Relaxed structures: Pm-3m NbIr3(100) on I4/mmm Pt2Si(100)

3 cells of NbIr3(100) on 2 of Pt2Si(100), with [010] along [010]; the film is strained by +2.1% and +1.3% in the plane and −1.1% along its normal. The learned potential PET-MAD placed the film on the substrate, for up to three pairs of terminations. DFT then relaxed up to 6 Å on each side of the interface, with the rest of the substrate held and the rest of the film rigid, and the same atoms of each slab alone.

The interface (27 Ir, 9 Nb, 24 Pt and 12 Si atoms), relaxed in r2SCAN+rVV10:
72
Lattice="3.9379 0 0 0 11.9088 0 0 0 34.56" pbc="T T F"
Si 1.968 2.977 6.53
Si 1.968 8.932 6.53
Pt 3.936 1.571 6.603
Pt 3.936 4.379 6.608
Pt 3.936 7.525 6.603
Pt 3.936 10.334 6.608
Si 0 0.001 8.424
Si 0 5.956 8.424
Pt 1.968 1.473 8.545
Pt 1.968 4.484 8.547
Pt 1.968 7.427 8.545
Pt 1.968 10.438 8.547
Pt 0 1.482 10.486
Si 1.97 2.978 10.477
Pt 3.937 4.475 10.485
Pt 0 7.436 10.486
Si 1.97 8.933 10.477
Pt 3.937 10.429 10.485
Pt 1.97 4.475 12.361
Si 0.001 5.972 12.428
Pt 1.97 7.47 12.439
Pt 1.972 1.475 12.517
Pt 1.972 10.427 12.501
Si 0.003 11.906 12.527
Pt 0.002 4.306 14.191
Pt 0.003 7.485 14.363
Si 1.972 2.959 14.475
Si 1.973 8.92 14.454
Pt 0.005 10.416 14.541
Pt 0.005 1.393 14.561
Si 0.002 5.785 16.073
Pt 1.972 7.064 16.253
Pt 1.978 1.476 16.545
Pt 1.977 10.112 16.553
Pt 0.012 3.56 16.714
Si 0.009 11.732 16.668
Ir 0.011 5.889 18.427
Ir 0.01 9.96 18.548
Ir 0.01 1.766 18.575
Nb 1.98 3.814 18.561
Nb 1.98 8.018 18.615
Nb 1.98 11.816 18.78
Ir 1.98 5.874 20.339
Ir 0.011 3.886 20.41
Ir 0.011 7.86 20.357
Ir 1.98 1.945 20.459
Ir 1.98 9.839 20.492
Ir 0.011 11.816 20.535
Ir 0.011 5.875 22.334
Ir 0.011 1.927 22.388
Nb 1.98 3.91 22.425
Nb 1.98 7.838 22.435
Ir 0.011 9.814 22.404
Nb 1.98 11.829 22.475
Ir 1.98 1.903 24.282
Ir 0.01 3.889 24.279
Ir 1.98 5.873 24.282
Ir 0.01 7.858 24.279
Ir 1.98 9.842 24.282
Ir 0.01 11.828 24.279
Ir 0.011 1.901 26.243
Ir 0.011 5.871 26.243
Ir 0.011 9.841 26.243
Nb 1.983 3.891 26.311
Nb 1.983 7.861 26.311
Nb 1.983 11.83 26.311
Ir 1.982 1.905 28.034
Ir 0.014 3.885 28.031
Ir 1.982 5.874 28.034
Ir 0.014 7.855 28.031
Ir 1.982 9.844 28.034
Ir 0.014 11.825 28.031

The strained slab of Pm-3m NbIr3(100) alone (27 Ir and 9 Nb atoms), relaxed in r2SCAN+rVV10:
36
Lattice="3.9379 0 0 0 11.9088 0 0 0 23.04" pbc="T T F"
Ir 0.019 1.895 6.838
Nb 1.988 3.88 6.809
Ir 0.019 5.865 6.838
Nb 1.988 7.85 6.809
Ir 0.019 9.835 6.838
Nb 1.988 11.819 6.809
Ir 1.988 1.895 8.635
Ir 1.988 5.864 8.635
Ir 1.988 9.834 8.635
Ir 0.019 3.88 8.659
Ir 0.019 7.85 8.659
Ir 0.019 11.819 8.659
Ir 0.019 1.895 10.595
Nb 1.988 3.88 10.635
Ir 0.019 5.865 10.595
Nb 1.988 7.85 10.635
Ir 0.019 9.835 10.595
Nb 1.988 11.819 10.635
Ir 1.988 1.895 12.485
Ir 0.018 3.88 12.483
Ir 1.988 5.865 12.485
Ir 0.018 7.85 12.483
Ir 1.988 9.834 12.485
Ir 0.018 11.82 12.483
Ir 0.019 1.893 14.446
Ir 0.019 5.863 14.446
Ir 0.019 9.833 14.446
Nb 1.991 3.883 14.514
Nb 1.991 7.852 14.514
Nb 1.991 11.822 14.514
Ir 1.99 1.896 16.238
Ir 0.022 3.877 16.234
Ir 1.99 5.866 16.238
Ir 0.022 7.847 16.234
Ir 1.99 9.836 16.238
Ir 0.022 11.816 16.234

The interface (27 Ir, 9 Nb, 24 Pt and 12 Si atoms), relaxed in r2SCAN+rVV10:
72
Lattice="3.9379 0 0 0 11.9088 0 0 0 34.56" pbc="T T F"
Si 1.968 2.977 6.547
Si 1.968 8.932 6.547
Pt 3.936 1.571 6.62
Pt 3.936 4.379 6.625
Pt 3.936 7.525 6.62
Pt 3.936 10.334 6.625
Si 0 0.001 8.441
Si 0 5.956 8.441
Pt 1.968 1.473 8.562
Pt 1.968 4.484 8.564
Pt 1.968 7.427 8.562
Pt 1.968 10.438 8.564
Pt 0 1.482 10.502
Si 1.97 2.978 10.494
Pt 3.937 4.475 10.502
Pt 0 7.436 10.502
Si 1.97 8.933 10.494
Pt 3.937 10.429 10.502
Pt 1.965 4.436 12.433
Si 3.933 5.957 12.428
Pt 1.965 7.478 12.434
Pt 1.997 1.461 12.509
Pt 1.997 10.45 12.509
Si 0.03 0.001 12.557
Pt 3.934 4.4 14.307
Pt 3.934 7.515 14.309
Si 1.995 2.907 14.445
Si 1.996 9.009 14.448
Pt 0.059 1.437 14.583
Pt 0.059 10.478 14.583
Pt 1.944 4.607 16.212
Si 3.896 5.958 16.169
Pt 1.945 7.312 16.216
Pt 2.084 1.891 16.59
Pt 2.084 10.033 16.59
Si 0.154 0.007 16.755
Ir 2.158 0.01 18.532
Ir 0.174 1.929 18.528
Ir 0.203 5.967 18.508
Ir 0.173 10.001 18.529
Ir 2.177 3.896 18.636
Ir 2.176 8.035 18.637
Nb 0.203 3.963 20.33
Nb 0.202 7.969 20.332
Nb 0.189 0.011 20.373
Ir 2.157 1.963 20.432
Ir 2.191 5.965 20.364
Ir 2.157 9.968 20.433
Ir 0.204 5.965 22.337
Ir 2.167 0.011 22.367
Ir 0.198 1.996 22.363
Ir 2.171 3.982 22.355
Ir 2.171 7.949 22.356
Ir 0.198 9.935 22.364
Nb 0.2 0.012 24.198
Nb 0.2 3.982 24.198
Nb 0.2 7.952 24.198
Ir 2.168 1.995 24.257
Ir 2.168 5.965 24.257
Ir 2.168 9.934 24.257
Ir 2.169 0.011 26.206
Ir 0.2 1.992 26.208
Ir 2.169 3.981 26.206
Ir 0.2 5.962 26.208
Ir 2.169 7.95 26.206
Ir 0.2 9.932 26.208
Nb 0.203 0.011 28.03
Ir 2.171 1.993 28.034
Nb 0.203 3.981 28.03
Ir 2.171 5.962 28.034
Nb 0.203 7.95 28.03
Ir 2.171 9.932 28.034

The strained slab of Pm-3m NbIr3(100) alone (27 Ir and 9 Nb atoms), relaxed in r2SCAN+rVV10:
36
Lattice="3.9379 0 0 0 11.9088 0 0 0 23.04" pbc="T T F"
Ir 2.246 0.019 6.809
Ir 0.277 2.004 6.811
Ir 2.246 3.989 6.809
Ir 0.277 5.974 6.811
Ir 2.246 7.958 6.809
Ir 0.277 9.943 6.811
Nb 0.278 0.019 8.505
Nb 0.278 3.989 8.505
Nb 0.278 7.958 8.505
Ir 2.246 2.004 8.628
Ir 2.246 5.974 8.628
Ir 2.246 9.943 8.628
Ir 2.247 0.019 10.558
Ir 0.277 2.004 10.562
Ir 2.247 3.988 10.558
Ir 0.277 5.973 10.562
Ir 2.246 7.958 10.558
Ir 0.277 9.943 10.562
Nb 0.278 0.02 12.4
Nb 0.278 3.99 12.4
Nb 0.278 7.96 12.4
Ir 2.246 2.003 12.458
Ir 2.246 5.973 12.458
Ir 2.246 9.942 12.458
Ir 2.247 0.019 14.408
Ir 0.278 2 14.41
Ir 2.247 3.989 14.408
Ir 0.278 5.97 14.41
Ir 2.247 7.958 14.408
Ir 0.278 9.94 14.41
Nb 0.281 0.019 16.232
Ir 2.249 2.001 16.236
Nb 0.281 3.989 16.232
Ir 2.249 5.97 16.236
Nb 0.281 7.958 16.232
Ir 2.249 9.94 16.236
